Relaxed crystal structures

Lu3S4 (Pm-3m), relaxed in PBE:
{"group": "Pm-3m", "cell": {"a": 5.358}, "sites": [["Lu", "3c", 0, 0.5, 0.5], ["S", "1b", 0.5, 0.5, 0.5], ["S", "3d", 0.5, 0, 0]]}

Lu3S4 (I-43d), relaxed in PBE:
{"group": "I-43d", "cell": {"a": 8.17}, "sites": [["Lu", "12a", 0.375, 0, 0.25], ["S", "16c", 0.0683, 0.0683, 0.0683]]}

La3S4 (I-43d), no spin, relaxed in PBE:
{"group": "I-43d", "cell": {"a": 8.745}, "sites": [["La", "12a", 0.375, 0, 0.25], ["S", "16c", 0.0751, 0.0751, 0.0751]]}

Lu2Zr2BS3 (P-3m1), relaxed in PBE:
{"group": "P-3m1", "cell": {"a": 3.613, "c": 12.779}, "sites": [["B", "1a", 0, 0, 0], ["Zr", "2d", "1/3", "2/3", 0.0989], ["S", "2d", "2/3", "1/3", 0.2388], ["Lu", "2d", "1/3", "2/3", 0.3747], ["S", "1b", 0, 0, 0.5]]}

Lu2Hf2BS3 (P-3m1), relaxed in PBE:
{"group": "P-3m1", "cell": {"a": 3.589, "c": 12.732}, "sites": [["B", "1a", 0, 0, 0], ["Hf", "2d", "1/3", "2/3", 0.0963], ["S", "2d", "2/3", "1/3", 0.2353], ["Lu", "2d", "1/3", "2/3", 0.3734], ["S", "1b", 0, 0, 0.5]]}

Lu2Hf2BS3 (P63/mmc), relaxed in PBE:
{"group": "P6_3/mmc", "cell": {"a": 3.562, "c": 26.035}, "sites": [["B", "2a", 0, 0, 0], ["Hf", "4f", "1/3", "2/3", 0.0475], ["S", "4f", "2/3", "1/3", 0.1155], ["Lu", "4f", "1/3", "2/3", 0.1824], ["S", "2b", 0, 0, 0.25]]}

Lu2Hf2BS3 (R-3m), no spin, relaxed in PBE:
{"group": "R-3m", "cell": {"a": 3.62, "c": 37.428}, "sites": [["B", "3a", 0, 0, 0], ["Hf", "6c", 0, 0, 0.3657], ["S", "6c", 0, 0, 0.2549], ["Lu", "6c", 0, 0, 0.1238], ["S", "3b", 0, 0, 0.5]]}

LuHfS2 (P63/mmc), relaxed in PBE:
{"group": "P6_3/mmc", "cell": {"a": 3.482, "c": 14.063}, "sites": [["Lu", "2a", 0, 0, 0], ["Hf", "2b", 0, 0, 0.25], ["S", "4f", "1/3", "2/3", 0.1302]]}

LuHfS2 (P63/mmc), relaxed in PBE:
{"group": "P6_3/mmc", "cell": {"a": 3.535, "c": 27.211}, "sites": [["S", "2a", 0, 0, 0], ["Lu", "4f", "1/3", "2/3", 0.0596], ["S", "4f", "2/3", "1/3", 0.1275], ["Hf", "4f", "1/3", "2/3", 0.1882], ["S", "2d", "2/3", "1/3", 0.25]]}

Lu2Hf2SiS3 (P63/mmc), no spin, relaxed in PBE:
{"group": "P6_3/mmc", "cell": {"a": 3.644, "c": 26.867}, "sites": [["S", "2a", 0, 0, 0], ["Lu", "4f", "1/3", "2/3", 0.059], ["S", "4f", "2/3", "1/3", 0.1236], ["Hf", "4f", "1/3", "2/3", 0.1884], ["Si", "2d", "2/3", "1/3", 0.25]]}

Lu2Ti2BS3 (P-3m1), relaxed in PBE:
{"group": "P-3m1", "cell": {"a": 3.504, "c": 12.392}, "sites": [["B", "1a", 0, 0, 0], ["Ti", "2d", "1/3", "2/3", 0.0915], ["S", "2d", "2/3", "1/3", 0.2228], ["Lu", "2d", "1/3", "2/3", 0.3656], ["S", "1b", 0, 0, 0.5]]}

Lu2Hf2BS3 (P-3m1), no spin, relaxed in PBE:
{"group": "P-3m1", "cell": {"a": 3.577, "c": 25.68}, "sites": [["Lu", "1a", 0, 0, 0], ["S", "2d", "1/3", "2/3", 0.0676], ["Hf", "2c", 0, 0, 0.1366], ["B", "2d", "2/3", "1/3", 0.1846], ["Hf", "2d", "1/3", "2/3", 0.2326], ["S", "2c", 0, 0, 0.3015], ["Lu", "2d", "1/3", "2/3", 0.3696], ["S", "2d", "2/3", "1/3", 0.4346], ["Lu", "1b", 0, 0, 0.5]]}

Lu2Hf2S3 (P-3m1), no spin, relaxed in PBE:
{"group": "P-3m1", "cell": {"a": 3.516, "c": 12.842}, "sites": [["Hf", "2d", "1/3", "2/3", 0.0953], ["S", "2d", "2/3", "1/3", 0.2298], ["Lu", "2d", "1/3", "2/3", 0.3718], ["S", "1b", 0, 0, 0.5]]}

Lu3Zr3B2S4 (P-3m1), no spin, relaxed in PBE:
{"group": "P-3m1", "cell": {"a": 3.605, "c": 18.926}, "sites": [["Zr", "1a", 0, 0, 0], ["B", "2d", "1/3", "2/3", 0.0757], ["Zr", "2d", "2/3", "1/3", 0.139], ["S", "2c", 0, 0, 0.2342], ["Lu", "2d", "2/3", "1/3", 0.3248], ["S", "2d", "1/3", "2/3", 0.4119], ["Lu", "1b", 0, 0, 0.5]]}

Lu2S3 (R-3c), relaxed in PBE:
{"group": "R-3c", "cell": {"a": 6.75, "c": 18.253}, "sites": [["Lu", "12c", 0, 0, 0.3489], ["S", "18e", 0.3039, 0, 0.25]]}
